Relaxed structures from a DFT study of these cases:
- the reaction O-H* + MoOF4 → O-MoF4(OH)* on amorphous SiO2 with 4.1 OH per nm²
- the reaction MoOF4 → MoOF3* + F* (opening one of the surface's Si-O bonds) on amorphous SiO2 with 4.1 OH per nm²
- the reaction O-H* + MoOF4 → O-MoOF3* + HF on amorphous SiO2 with 4.1 OH per nm²
- MoOF4 adsorbed on amorphous SiO2 with 4.1 OH per nm²

They can include metastable forms and reference structures, such as a clean host or a free molecule. Learned potentials proposed many of the starting structures, and made any amorphous part.

A slab (F4H12MoO61Si29), relaxed in r2SCAN+rVV10 with the first 34 atoms held:
107
Lattice="12.0481 0 0 -0.1842 12.0409 0 0 0 30" pbc="T T F"
H 6.495 8.504 6
H 1.397 2.37 6.221
H 5.891 4.253 6.189
H 11.44 11.547 6.236
O 0.269 11.59 6.618
O 0.771 2.226 6.933
O 8.161 3.645 7.092
H 10.634 4.226 7.212
Si 6.606 3.958 7.436
Si 6.571 8.685 7.449
Si 0.771 0.764 7.654
O 7.192 10.182 7.744
H 2.94 4.14 7.884
Si 9.444 3.98 8.027
O 5.941 2.668 8.148
O 7.549 7.546 8.092
O 5.076 8.57 8.086
O 2.237 0.405 8.21
O 6.488 5.182 8.481
O 9.145 0.083 8.704
O 11.695 0.874 8.784
O 9.067 5.368 8.81
O 3.884 10.753 8.875
O 9.703 2.679 8.951
Si 7.654 6.183 8.968
Si 7.948 10.878 9
Si 3.326 0.06 9.346
Si 10.2 1.178 9.301
Si 4.285 9.267 9.312
O 8.806 9.659 9.647
O 2.968 8.441 9.835
O 6.863 11.426 10.101
O 5.329 9.28 10.562
O 2.308 11.819 10.685
Si 3.01 4.296 9.331
O 3.002 5.891 9.464
O 4.472 1.165 9.662
Si 5.363 2.518 9.667
O 4.381 3.749 9.987
O 1.805 3.59 10.158
O 7.315 6.422 10.532
Si 2.848 7.022 10.577
O 6.532 2.64 10.803
O 10.347 1.09 10.902
Si 9.202 9.473 11.214
O 1.409 6.788 11.294
O 10.694 9.982 11.492
O 11.733 3.268 11.559
O 4.135 7.03 11.577
Si 1.301 3.306 11.674
O 8.998 7.96 11.714
Si 7.109 11.487 11.706
O 9.053 3.176 11.788
Si 10.461 2.348 11.926
Si 4.959 8.403 11.912
O 7.949 0.869 12.034
Si 7.613 2.443 11.997
Si 7.65 7.087 11.959
Si 2.017 0.279 12.144
O 8.193 10.37 12.101
O 1.954 1.911 12.221
O 0.344 11.77 12.367
O 6.407 8.001 12.492
O 1.698 4.567 12.65
O 5.876 11.314 12.74
Si 1.185 6.115 12.759
Si 11.442 10.556 12.803
O 3.968 9.259 12.851
O 7.931 6.039 13.152
O 0.247 9.293 13.346
O 2.775 11.625 13.269
O 10.739 1.8 13.409
O 11.724 6.128 13.373
O 7.127 2.771 13.514
O 1.974 7.161 13.734
O 10.39 11.202 13.873
Si 3.372 10.278 13.961
Si 1.182 8.45 14.372
Si 5.957 11.27 14.392
Si 10.323 0.664 14.484
H 8.036 10.449 14.611
Si 8.243 6.442 14.706
O 9.704 7.166 14.74
O 8.752 0.933 14.772
Si 7.398 1.825 14.822
Si 11.203 6.609 14.855
O 2.287 9.499 14.886
O 7.132 10.262 14.889
O 4.575 10.675 14.944
O 6.225 0.736 14.95
H 7.039 8.307 15.168
O 7.117 7.363 15.37
O 0.156 7.764 15.431
O 8.374 5.057 15.565
O 11.199 0.766 15.826
H 7.614 3.747 15.927
O 11.106 5.348 15.885
H 9.24 4.951 15.996
O 7.374 2.794 16.131
H 11.887 4.962 16.284
H 10.86 1.339 16.525
F 9.724 2.47 17.488
F 7.968 0.597 17.567
Mo 8.03 2.282 18.332
F 8 4.129 18.364
F 6.211 2.239 18.574
O 8.554 1.928 19.863

A slab (F4H12MoO61Si29), relaxed in r2SCAN+rVV10 with the first 34 atoms held:
107
Lattice="12.0481 0 0 -0.1842 12.0409 0 0 0 30" pbc="T T F"
H 6.495 8.504 6
H 1.397 2.37 6.221
H 5.891 4.253 6.189
H 11.44 11.547 6.236
O 0.269 11.59 6.618
O 0.771 2.226 6.933
O 8.161 3.645 7.092
H 10.634 4.226 7.212
Si 6.606 3.958 7.436
Si 6.571 8.685 7.449
Si 0.771 0.764 7.654
O 7.192 10.182 7.744
H 2.94 4.14 7.884
Si 9.444 3.98 8.027
O 5.941 2.668 8.148
O 7.549 7.546 8.092
O 5.076 8.57 8.086
O 2.237 0.405 8.21
O 6.488 5.182 8.481
O 9.145 0.083 8.704
O 11.695 0.874 8.784
O 9.067 5.368 8.81
O 3.884 10.753 8.875
O 9.703 2.679 8.951
Si 7.654 6.183 8.968
Si 7.948 10.878 9
Si 3.326 0.06 9.346
Si 10.2 1.178 9.301
Si 4.285 9.267 9.312
O 8.806 9.659 9.647
O 2.968 8.441 9.835
O 6.863 11.426 10.101
O 5.329 9.28 10.562
O 2.308 11.819 10.685
Si 3.008 4.301 9.327
O 3.018 5.898 9.45
O 4.474 1.162 9.659
Si 5.359 2.518 9.666
O 4.372 3.743 9.988
O 1.789 3.617 10.15
O 7.326 6.419 10.536
Si 2.854 7.018 10.57
O 6.531 2.638 10.796
O 10.353 1.102 10.905
Si 9.193 9.48 11.22
O 1.413 6.776 11.279
O 10.672 10.012 11.52
O 11.737 3.272 11.576
O 4.14 7.024 11.571
Si 1.308 3.313 11.67
O 9.001 7.966 11.716
Si 7.1 11.499 11.705
O 9.044 3.186 11.787
Si 10.453 2.367 11.919
Si 4.964 8.396 11.909
O 7.961 0.873 12.02
Si 7.603 2.446 11.997
Si 7.658 7.082 11.965
Si 2.019 0.284 12.142
O 8.177 10.373 12.111
O 1.976 1.918 12.181
O 0.338 11.79 12.361
O 6.413 8 12.487
O 1.705 4.567 12.652
Si 1.184 6.114 12.75
O 5.86 11.341 12.729
Si 11.447 10.577 12.818
O 3.978 9.246 12.856
O 7.938 6.048 13.167
O 2.775 11.602 13.249
O 10.706 1.827 13.422
O 11.72 6.126 13.352
O 0.236 9.312 13.365
O 7.101 2.77 13.502
O 1.967 7.169 13.717
O 10.416 11.237 13.921
Si 3.366 10.263 13.956
Si 10.229 0.692 14.448
Si 1.172 8.444 14.376
H 7.975 10.397 14.447
Si 5.926 11.297 14.382
Si 8.239 6.465 14.725
O 9.704 7.189 14.738
O 8.672 0.9 14.755
F 1.33 1.256 14.809
Si 11.192 6.591 14.842
O 6.167 0.756 14.95
Si 7.335 1.863 14.851
O 2.285 9.486 14.884
O 7.114 10.292 14.868
O 4.557 10.681 14.944
H 7.016 8.341 15.133
O 7.109 7.404 15.361
O 0.148 7.744 15.423
O 8.353 5.116 15.629
O 11.073 5.317 15.842
O 10.986 0.944 15.905
H 9.267 4.96 15.929
H 7.58 3.708 16.045
H 11.77 4.661 15.977
O 7.363 2.758 16.166
F 0.606 3.129 16.377
H 10.376 1.028 16.647
Mo 1.154 1.345 16.651
F 0.946 11.545 16.686
O 2.699 1.626 17.166
F 0.169 1.382 18.214

A slab (F4H12MoO61Si29), relaxed in r2SCAN+rVV10 with the first 34 atoms held:
107
Lattice="12.0481 0 0 -0.1842 12.0409 0 0 0 30" pbc="T T F"
H 6.495 8.504 6
H 1.397 2.37 6.221
H 5.891 4.253 6.189
H 11.44 11.547 6.236
O 0.269 11.59 6.618
O 0.771 2.226 6.933
O 8.161 3.645 7.092
H 10.634 4.226 7.212
Si 6.606 3.958 7.436
Si 6.571 8.685 7.449
Si 0.771 0.764 7.654
O 7.192 10.182 7.744
H 2.94 4.14 7.884
Si 9.444 3.98 8.027
O 5.941 2.668 8.148
O 7.549 7.546 8.092
O 5.076 8.57 8.086
O 2.237 0.405 8.21
O 6.488 5.182 8.481
O 9.145 0.083 8.704
O 11.695 0.874 8.784
O 9.067 5.368 8.81
O 3.884 10.753 8.875
O 9.703 2.679 8.951
Si 7.654 6.183 8.968
Si 7.948 10.878 9
Si 3.326 0.06 9.346
Si 10.2 1.178 9.301
Si 4.285 9.267 9.312
O 8.806 9.659 9.647
O 2.968 8.441 9.835
O 6.863 11.426 10.101
O 5.329 9.28 10.562
O 2.308 11.819 10.685
Si 3.01 4.297 9.329
O 3.006 5.892 9.461
O 4.472 1.165 9.663
Si 5.36 2.52 9.665
O 4.382 3.752 9.986
O 1.808 3.583 10.151
O 7.333 6.407 10.543
Si 2.844 7.021 10.574
O 6.53 2.646 10.799
O 10.348 1.088 10.901
Si 9.195 9.476 11.218
O 1.403 6.787 11.279
O 11.739 3.263 11.549
O 10.686 9.985 11.495
O 4.129 7.031 11.579
Si 1.306 3.305 11.67
O 8.997 7.964 11.725
Si 7.107 11.496 11.706
O 9.06 3.189 11.753
Si 10.462 2.355 11.912
Si 4.955 8.403 11.911
O 7.955 0.877 12.021
Si 7.626 2.452 11.975
Si 7.653 7.087 11.968
Si 2.009 0.279 12.14
O 8.181 10.372 12.102
O 1.959 1.911 12.219
O 0.33 11.783 12.349
O 6.404 8.001 12.48
O 1.697 4.569 12.636
Si 1.168 6.112 12.743
O 5.867 11.353 12.74
Si 11.451 10.555 12.799
O 3.979 9.263 12.861
O 7.923 6.078 13.205
O 11.695 6.141 13.32
O 0.266 9.303 13.336
O 2.749 11.61 13.271
O 10.711 1.815 13.404
O 7.172 2.789 13.502
O 1.959 7.151 13.723
O 10.412 11.198 13.884
Si 3.357 10.27 13.966
Si 1.166 8.432 14.373
Si 5.925 11.333 14.391
Si 10.336 0.662 14.47
Si 8.171 6.575 14.742
O 8.747 0.87 14.75
Si 7.439 1.829 14.797
Si 11.223 6.523 14.847
O 9.71 7.069 14.85
H 8.03 10.709 14.8
O 2.286 9.473 14.892
O 7.134 10.375 14.915
O 4.557 10.712 14.941
O 6.212 0.802 14.951
H 7.179 8.63 15.098
O 7.167 7.679 15.308
O 0.121 7.746 15.408
O 11.397 5.161 15.699
O 7.932 5.28 15.724
O 11.207 0.778 15.814
H 7.657 3.786 15.843
O 7.533 2.817 16.088
H 11.006 1.499 16.421
H 11.074 5.091 16.599
H 7.778 5.52 16.647
F 9.868 2.7 17.477
F 8.204 0.714 17.616
Mo 8.185 2.43 18.292
F 8.032 4.298 18.275
F 6.367 2.331 18.527
O 8.703 2.175 19.844

A slab (F4H12MoO61Si29), relaxed in r2SCAN+rVV10 with the first 34 atoms held:
107
Lattice="12.0481 0 0 -0.1842 12.0409 0 0 0 30" pbc="T T F"
H 6.495 8.504 6
H 1.397 2.37 6.221
H 5.891 4.253 6.189
H 11.44 11.547 6.236
O 0.269 11.59 6.618
O 0.771 2.226 6.933
O 8.161 3.645 7.092
H 10.634 4.226 7.212
Si 6.606 3.958 7.436
Si 6.571 8.685 7.449
Si 0.771 0.764 7.654
O 7.192 10.182 7.744
H 2.94 4.14 7.884
Si 9.444 3.98 8.027
O 5.941 2.668 8.148
O 7.549 7.546 8.092
O 5.076 8.57 8.086
O 2.237 0.405 8.21
O 6.488 5.182 8.481
O 9.145 0.083 8.704
O 11.695 0.874 8.784
O 9.067 5.368 8.81
O 3.884 10.753 8.875
O 9.703 2.679 8.951
Si 7.654 6.183 8.968
Si 7.948 10.878 9
Si 3.326 0.06 9.346
Si 10.2 1.178 9.301
Si 4.285 9.267 9.312
O 8.806 9.659 9.647
O 2.968 8.441 9.835
O 6.863 11.426 10.101
O 5.329 9.28 10.562
O 2.308 11.819 10.685
Si 3.038 4.321 9.322
O 3.098 5.918 9.418
O 4.473 1.161 9.658
Si 5.369 2.509 9.672
O 4.38 3.734 9.996
O 1.801 3.7 10.171
O 7.321 6.423 10.535
Si 2.882 7.01 10.559
O 6.529 2.619 10.811
O 10.376 1.126 10.901
Si 9.191 9.478 11.218
O 1.445 6.676 11.25
O 10.671 10.018 11.508
O 11.725 3.348 11.555
O 4.141 7.038 11.587
Si 1.289 3.333 11.657
O 9.004 7.962 11.712
Si 7.111 11.502 11.706
O 9.038 3.204 11.751
Si 10.453 2.405 11.902
Si 4.967 8.413 11.919
O 7.982 0.871 12.032
Si 7.616 2.443 12.008
Si 7.658 7.085 11.966
Si 2.002 0.286 12.131
O 1.914 1.918 12.145
O 8.17 10.362 12.102
O 0.331 11.794 12.383
O 6.413 8.004 12.494
O 1.752 4.535 12.736
O 5.868 11.348 12.728
Si 1.21 6.122 12.759
O 3.975 9.282 12.846
Si 11.402 10.602 12.825
O 7.944 6.05 13.165
O 2.768 11.657 13.265
O 10.729 1.874 13.391
O 11.754 6.112 13.361
O 0.194 9.339 13.383
O 7.157 2.779 13.521
F 4.066 2.821 13.559
O 1.975 7.239 13.658
Si 3.377 10.306 13.949
O 10.353 11.277 13.881
F 4.057 5.304 14.246
Si 1.171 8.487 14.36
Si 5.961 11.306 14.382
Si 10.324 0.757 14.487
H 8.042 10.498 14.624
Si 8.267 6.459 14.72
O 9.736 7.177 14.722
Si 11.226 6.599 14.848
O 6.245 0.758 14.947
O 8.776 0.998 14.857
Si 7.397 1.888 14.888
F 1.858 2.504 14.894
Mo 3.208 3.797 14.857
O 2.28 9.534 14.868
O 7.133 10.289 14.87
O 4.575 10.71 14.933
H 7.061 8.339 15.134
O 7.151 7.404 15.37
O 0.185 7.752 15.419
F 1.873 4.94 15.526
O 8.386 5.106 15.615
H 0.087 1.265 15.688
O 11.232 0.957 15.806
O 11.13 5.334 15.868
H 9.283 4.94 15.951
H 7.539 3.734 16.082
H 11.951 4.894 16.108
O 7.251 2.806 16.181
O 4.06 3.428 16.217

A slab (F4H12MoO61Si29), relaxed in r2SCAN+rVV10 with the first 34 atoms held:
107
Lattice="12.0481 0 0 -0.1842 12.0409 0 0 0 30" pbc="T T F"
H 6.495 8.504 6
H 1.397 2.37 6.221
H 5.891 4.253 6.189
H 11.44 11.547 6.236
O 0.269 11.59 6.618
O 0.771 2.226 6.933
O 8.161 3.645 7.092
H 10.634 4.226 7.212
Si 6.606 3.958 7.436
Si 6.571 8.685 7.449
Si 0.771 0.764 7.654
O 7.192 10.182 7.744
H 2.94 4.14 7.884
Si 9.444 3.98 8.027
O 5.941 2.668 8.148
O 7.549 7.546 8.092
O 5.076 8.57 8.086
O 2.237 0.405 8.21
O 6.488 5.182 8.481
O 9.145 0.083 8.704
O 11.695 0.874 8.784
O 9.067 5.368 8.81
O 3.884 10.753 8.875
O 9.703 2.679 8.951
Si 7.654 6.183 8.968
Si 7.948 10.878 9
Si 3.326 0.06 9.346
Si 10.2 1.178 9.301
Si 4.285 9.267 9.312
O 8.806 9.659 9.647
O 2.968 8.441 9.835
O 6.863 11.426 10.101
O 5.329 9.28 10.562
O 2.308 11.819 10.685
Si 3.029 4.3 9.329
O 3.036 5.897 9.447
O 4.468 1.163 9.658
Si 5.364 2.509 9.66
O 4.395 3.747 9.991
O 1.822 3.608 10.161
O 7.327 6.421 10.537
Si 2.856 7.017 10.566
O 6.556 2.592 10.762
O 10.359 1.102 10.903
Si 9.19 9.474 11.22
O 1.407 6.768 11.257
O 11.743 3.294 11.535
O 10.656 10.036 11.538
O 4.133 7.028 11.578
O 9.049 3.184 11.745
Si 1.311 3.324 11.673
O 9.004 7.96 11.72
Si 7.101 11.492 11.702
Si 10.465 2.383 11.902
Si 4.963 8.398 11.913
Si 7.623 2.429 11.966
Si 7.659 7.076 11.971
Si 2.011 0.288 12.142
O 7.977 0.852 12.059
O 8.157 10.348 12.108
O 1.951 1.921 12.214
O 0.331 11.803 12.404
O 6.409 7.99 12.494
O 1.704 4.581 12.656
Si 1.182 6.131 12.738
O 5.852 11.318 12.71
O 3.972 9.257 12.852
Si 11.379 10.634 12.855
O 7.953 6.037 13.165
O 2.767 11.625 13.266
O 10.726 1.88 13.404
O 7.093 2.787 13.444
O 11.723 6.134 13.354
O 0.147 9.37 13.452
O 1.945 7.227 13.678
O 10.316 11.328 13.904
Si 3.373 10.279 13.955
H 7.979 10.29 14.315
Si 1.146 8.478 14.377
Si 5.962 11.251 14.36
Si 10.278 0.808 14.523
F 4.383 2.738 14.536
Si 8.253 6.393 14.734
Si 7.3 1.926 14.816
F 5.459 5.021 14.83
O 9.718 7.115 14.781
O 7.155 10.241 14.815
O 6.279 0.698 14.925
O 8.772 1.238 14.935
Si 11.223 6.572 14.858
O 2.27 9.519 14.879
O 4.58 10.675 14.936
H 7.062 8.264 15.203
O 7.149 7.325 15.42
O 0.167 7.734 15.441
O 8.396 4.999 15.583
O 11.16 0.972 15.866
H 9.291 4.857 15.932
O 11.169 5.282 15.852
H 11.937 0.429 15.999
O 6.867 2.945 16.013
H 7.401 3.782 15.993
Mo 4.556 3.884 15.985
O 3.037 4.566 16.012
H 11.972 4.815 16.099
F 4.319 2.414 17.071
F 5.379 4.761 17.382

A slab (H12O60Si29), relaxed in r2SCAN+rVV10 with the first 34 atoms held:
101
Lattice="12.0481 0 0 -0.1842 12.0409 0 0 0 30" pbc="T T F"
H 6.495 8.504 6
H 1.397 2.37 6.221
H 5.891 4.253 6.189
H 11.44 11.547 6.236
O 0.269 11.59 6.618
O 0.771 2.226 6.933
O 8.161 3.645 7.092
H 10.634 4.226 7.212
Si 6.606 3.958 7.436
Si 6.571 8.685 7.449
Si 0.771 0.764 7.654
O 7.192 10.182 7.744
H 2.94 4.14 7.884
Si 9.444 3.98 8.027
O 5.941 2.668 8.148
O 7.549 7.546 8.092
O 5.076 8.57 8.086
O 2.237 0.405 8.21
O 6.488 5.182 8.481
O 9.145 0.083 8.704
O 11.695 0.874 8.784
O 9.067 5.368 8.81
O 3.884 10.753 8.875
O 9.703 2.679 8.951
Si 7.654 6.183 8.968
Si 7.948 10.878 9
Si 3.326 0.06 9.346
Si 10.2 1.178 9.301
Si 4.285 9.267 9.312
O 8.806 9.659 9.647
O 2.968 8.441 9.835
O 6.863 11.426 10.101
O 5.329 9.28 10.562
O 2.308 11.819 10.685
Si 3.012 4.294 9.331
O 3.008 5.891 9.46
O 4.471 1.164 9.661
Si 5.366 2.516 9.67
O 4.382 3.746 9.988
O 1.804 3.596 10.161
O 7.319 6.419 10.535
Si 2.852 7.02 10.572
O 6.53 2.627 10.808
O 10.349 1.09 10.902
Si 9.2 9.471 11.213
O 1.41 6.787 11.283
O 10.69 9.986 11.491
O 11.729 3.266 11.563
O 4.136 7.028 11.576
Si 1.297 3.308 11.675
O 9 7.958 11.714
Si 7.109 11.488 11.705
O 9.046 3.175 11.784
Si 10.452 2.35 11.924
Si 4.96 8.402 11.911
O 7.96 0.862 12.039
Si 7.608 2.436 12.01
Si 7.653 7.084 11.964
Si 2.015 0.281 12.142
O 8.187 10.364 12.101
O 1.954 1.915 12.221
O 0.34 11.779 12.368
O 6.407 8.001 12.49
O 1.686 4.571 12.653
Si 1.179 6.122 12.749
O 5.869 11.316 12.729
O 3.964 9.257 12.846
Si 11.437 10.565 12.801
O 7.932 6.049 13.168
O 0.244 9.306 13.348
O 2.771 11.624 13.268
O 10.72 1.804 13.412
O 11.714 6.15 13.352
O 7.127 2.764 13.52
O 1.969 7.166 13.726
O 10.377 11.207 13.868
Si 3.375 10.278 13.956
Si 1.182 8.457 14.366
Si 5.956 11.279 14.381
Si 10.294 0.667 14.478
H 8.028 10.434 14.542
Si 8.234 6.466 14.723
O 9.701 7.187 14.74
O 8.74 0.937 14.811
Si 11.197 6.626 14.837
O 6.221 0.734 14.946
Si 7.38 1.855 14.869
O 2.288 9.501 14.884
O 7.136 10.268 14.869
O 4.579 10.671 14.938
H 7.029 8.344 15.135
O 7.112 7.406 15.366
O 0.155 7.77 15.425
O 8.352 5.115 15.625
O 11.205 0.761 15.811
O 11.124 5.349 15.857
H 9.248 4.959 15.963
H 7.542 3.706 16.056
O 7.332 2.759 16.182
H 11.934 4.983 16.217
H 10.871 1.271 16.55

A slab (H12O60Si29), relaxed in r2SCAN+rVV10 with the first 34 atoms held:
101
Lattice="12.0481 0 0 -0.1842 12.0409 0 0 0 30" pbc="T T F"
H 6.495 8.504 6
H 1.397 2.37 6.221
H 5.891 4.253 6.189
H 11.44 11.547 6.236
O 0.269 11.59 6.618
O 0.771 2.226 6.933
O 8.161 3.645 7.092
H 10.634 4.226 7.212
Si 6.606 3.958 7.436
Si 6.571 8.685 7.449
Si 0.771 0.764 7.654
O 7.192 10.182 7.744
H 2.94 4.14 7.884
Si 9.444 3.98 8.027
O 5.941 2.668 8.148
O 7.549 7.546 8.092
O 5.076 8.57 8.086
O 2.237 0.405 8.21
O 6.488 5.182 8.481
O 9.145 0.083 8.704
O 11.695 0.874 8.784
O 9.067 5.368 8.81
O 3.884 10.753 8.875
O 9.703 2.679 8.951
Si 7.654 6.183 8.968
Si 7.948 10.878 9
Si 3.326 0.06 9.346
Si 10.2 1.178 9.301
Si 4.285 9.267 9.312
O 8.806 9.659 9.647
O 2.968 8.441 9.835
O 6.863 11.426 10.101
O 5.329 9.28 10.562
O 2.308 11.819 10.685
Si 3.01 4.295 9.33
O 2.998 5.891 9.468
O 4.47 1.167 9.662
Si 5.363 2.52 9.669
O 4.383 3.753 9.985
O 1.808 3.58 10.15
O 7.338 6.408 10.545
Si 2.842 7.023 10.578
O 6.526 2.643 10.808
O 10.359 1.094 10.9
Si 9.194 9.478 11.217
O 1.403 6.792 11.293
O 10.687 9.987 11.489
O 11.739 3.273 11.557
O 4.127 7.034 11.583
O 9.057 3.196 11.746
Si 1.307 3.305 11.669
O 9.002 7.966 11.726
Si 7.111 11.503 11.706
Si 10.457 2.364 11.907
Si 4.958 8.404 11.911
O 7.977 0.878 12.001
Si 7.627 2.449 11.986
Si 7.658 7.087 11.971
Si 2.009 0.281 12.139
O 8.179 10.371 12.102
O 1.957 1.912 12.221
O 0.33 11.786 12.349
O 6.406 8.001 12.478
O 1.708 4.567 12.637
O 5.869 11.375 12.739
Si 1.176 6.106 12.753
Si 11.456 10.552 12.79
O 3.984 9.266 12.862
O 7.932 6.088 13.213
O 11.705 6.116 13.345
O 0.28 9.299 13.316
O 2.749 11.614 13.27
O 10.7 1.82 13.401
O 7.188 2.771 13.513
O 1.961 7.146 13.738
O 10.418 11.181 13.884
Si 3.364 10.277 13.964
Si 10.327 0.65 14.449
Si 1.172 8.439 14.368
Si 5.928 11.359 14.391
O 8.744 0.82 14.737
Si 7.463 1.844 14.844
Si 8.159 6.579 14.758
H 8.023 10.726 14.779
Si 11.241 6.52 14.866
O 9.714 7.009 14.882
O 2.291 9.479 14.89
O 7.131 10.382 14.903
O 4.56 10.726 14.938
O 6.222 0.813 14.967
H 7.174 8.666 15.052
O 7.172 7.719 15.287
O 0.116 7.77 15.404
O 11.234 0.781 15.778
O 11.462 5.19 15.771
O 7.843 5.34 15.788
H 7.76 3.714 15.977
O 7.617 2.759 16.141
H 11.29 1.641 16.199
H 7.193 5.61 16.444
H 11.256 5.252 16.705

A slab (F3H11MoO61Si29), relaxed in r2SCAN+rVV10 with the first 34 atoms held:
105
Lattice="12.0481 0 0 -0.1842 12.0409 0 0 0 30" pbc="T T F"
H 6.495 8.504 6
H 1.397 2.37 6.221
H 5.891 4.253 6.189
H 11.44 11.547 6.236
O 0.269 11.59 6.618
O 0.771 2.226 6.933
O 8.161 3.645 7.092
H 10.634 4.226 7.212
Si 6.606 3.958 7.436
Si 6.571 8.685 7.449
Si 0.771 0.764 7.654
O 7.192 10.182 7.744
H 2.94 4.14 7.884
Si 9.444 3.98 8.027
O 5.941 2.668 8.148
O 7.549 7.546 8.092
O 5.076 8.57 8.086
O 2.237 0.405 8.21
O 6.488 5.182 8.481
O 9.145 0.083 8.704
O 11.695 0.874 8.784
O 9.067 5.368 8.81
O 3.884 10.753 8.875
O 9.703 2.679 8.951
Si 7.654 6.183 8.968
Si 7.948 10.878 9
Si 3.326 0.06 9.346
Si 10.2 1.178 9.301
Si 4.285 9.267 9.312
O 8.806 9.659 9.647
O 2.968 8.441 9.835
O 6.863 11.426 10.101
O 5.329 9.28 10.562
O 2.308 11.819 10.685
Si 2.997 4.29 9.331
O 2.982 5.886 9.459
O 4.476 1.166 9.665
Si 5.361 2.524 9.676
O 4.376 3.753 9.985
O 1.797 3.564 10.149
O 7.314 6.448 10.523
Si 2.845 7.017 10.574
O 10.306 1.072 10.905
O 6.501 2.652 10.859
Si 9.227 9.49 11.206
O 1.41 6.789 11.293
O 10.72 9.995 11.467
O 11.729 3.22 11.565
O 4.15 7.012 11.554
Si 1.3 3.287 11.672
O 9.01 7.984 11.716
Si 7.096 11.461 11.705
O 9.033 3.158 11.796
Si 10.443 2.325 11.932
Si 7.655 7.122 11.941
Si 4.95 8.395 11.905
Si 7.595 2.438 12.042
O 7.867 0.858 12.104
O 8.232 10.399 12.097
Si 2.025 0.271 12.15
O 1.973 1.903 12.226
O 0.344 11.784 12.368
O 6.406 8.017 12.488
O 1.689 4.555 12.627
O 5.857 11.195 12.708
Si 1.164 6.099 12.751
O 3.924 9.221 12.834
Si 11.474 10.538 12.79
O 7.956 6.056 13.103
O 11.693 6.128 13.327
O 0.283 9.274 13.297
O 2.77 11.595 13.274
O 10.678 1.774 13.419
O 7.219 2.766 13.623
O 1.958 7.125 13.742
O 10.427 11.153 13.886
Si 3.337 10.228 13.96
Si 1.15 8.408 14.37
Si 5.937 11.171 14.356
Si 10.354 0.609 14.493
H 7.594 4.263 14.637
H 8.037 10.441 14.62
Si 8.199 6.362 14.691
O 8.772 0.793 14.823
O 6.207 0.658 14.856
Si 7.429 1.687 14.868
Si 11.275 6.444 14.901
O 9.713 6.838 14.926
O 2.255 9.463 14.892
O 7.139 10.21 14.884
O 4.564 10.593 14.933
H 7.155 8.319 15.234
O 7.953 4.861 15.32
O 7.148 7.358 15.36
O 0.088 7.75 15.394
O 11.269 0.738 15.805
O 11.66 5.201 15.833
H 11.013 4.531 16.091
H 11.143 1.527 16.343
O 7.386 2.502 16.264
F 9.858 3.235 16.506
Mo 8.199 3.781 17.362
F 9.13 5.356 17.645
F 6.62 4.637 17.733
O 8.425 2.952 18.78

A slab (H12O60Si29), relaxed in r2SCAN+rVV10 with the first 34 atoms held:
101
Lattice="12.0481 0 0 -0.1842 12.0409 0 0 0 30" pbc="T T F"
H 6.495 8.504 6
H 1.397 2.37 6.221
H 5.891 4.253 6.189
H 11.44 11.547 6.235
O 0.269 11.591 6.618
O 0.771 2.226 6.933
O 8.161 3.645 7.092
H 10.633 4.226 7.212
Si 6.606 3.958 7.436
Si 6.571 8.685 7.449
Si 0.771 0.764 7.654
O 7.192 10.182 7.744
H 2.94 4.14 7.884
Si 9.444 3.98 8.027
O 5.941 2.668 8.148
O 7.549 7.546 8.092
O 5.076 8.57 8.086
O 2.237 0.405 8.21
O 6.488 5.182 8.481
O 9.145 0.083 8.704
O 11.695 0.874 8.784
O 9.067 5.368 8.81
O 3.884 10.753 8.875
O 9.703 2.679 8.951
Si 7.654 6.183 8.968
Si 7.948 10.878 9.001
Si 3.326 0.06 9.346
Si 10.2 1.178 9.301
Si 4.285 9.267 9.312
O 8.806 9.659 9.647
O 2.968 8.441 9.835
O 6.863 11.426 10.101
O 5.329 9.28 10.562
O 2.308 11.819 10.685
Si 3.026 4.289 9.323
O 3.036 5.886 9.445
O 4.472 1.162 9.66
Si 5.365 2.511 9.663
O 4.392 3.745 9.991
O 1.819 3.562 10.125
O 7.337 6.412 10.543
Si 2.856 7.013 10.555
O 6.545 2.621 10.778
O 10.361 1.105 10.903
O 1.401 6.765 11.229
Si 9.169 9.494 11.226
O 11.759 3.279 11.542
O 10.637 10.05 11.526
Si 1.329 3.295 11.648
O 4.128 7.029 11.574
O 9.059 3.203 11.726
O 9.012 7.973 11.707
Si 7.084 11.515 11.709
Si 10.466 2.388 11.894
Si 4.971 8.389 11.914
O 7.981 0.876 12.026
Si 7.631 2.452 11.967
Si 7.688 7.075 11.97
Si 1.991 0.268 12.137
O 8.116 10.35 12.111
O 1.964 1.901 12.215
O 0.302 11.808 12.367
O 6.409 7.947 12.505
O 1.765 4.56 12.593
Si 1.183 6.085 12.689
O 5.823 11.421 12.723
Si 11.388 10.614 12.837
O 4.015 9.243 12.892
O 8.049 6.051 13.167
O 11.716 6.03 13.273
O 2.71 11.568 13.259
O 10.695 1.889 13.407
O 0.166 9.349 13.405
O 7.145 2.82 13.464
O 1.912 7.174 13.664
O 10.345 11.288 13.908
Si 3.333 10.244 13.971
Si 1.089 8.413 14.358
Si 5.87 11.413 14.38
Si 10.271 0.766 14.478
Si 8.375 6.488 14.705
H 7.967 10.698 14.659
O 8.701 0.969 14.807
Si 7.381 1.946 14.832
H 7.566 8.66 14.841
O 6.166 0.877 14.938
Si 11.452 6.202 14.895
O 2.245 9.434 14.875
O 7.069 10.441 14.896
O 4.509 10.764 14.941
O 8.328 8.074 14.959
O 9.871 6.053 15.125
O 0.044 7.65 15.353
O 7.304 5.658 15.632
H 11.931 4.176 15.738
O 0.2 5.082 15.746
O 11.199 1.057 15.773
H 7.35 3.89 15.911
O 7.451 2.937 16.084
H 7.098 6.059 16.48
H 11.012 0.596 16.592
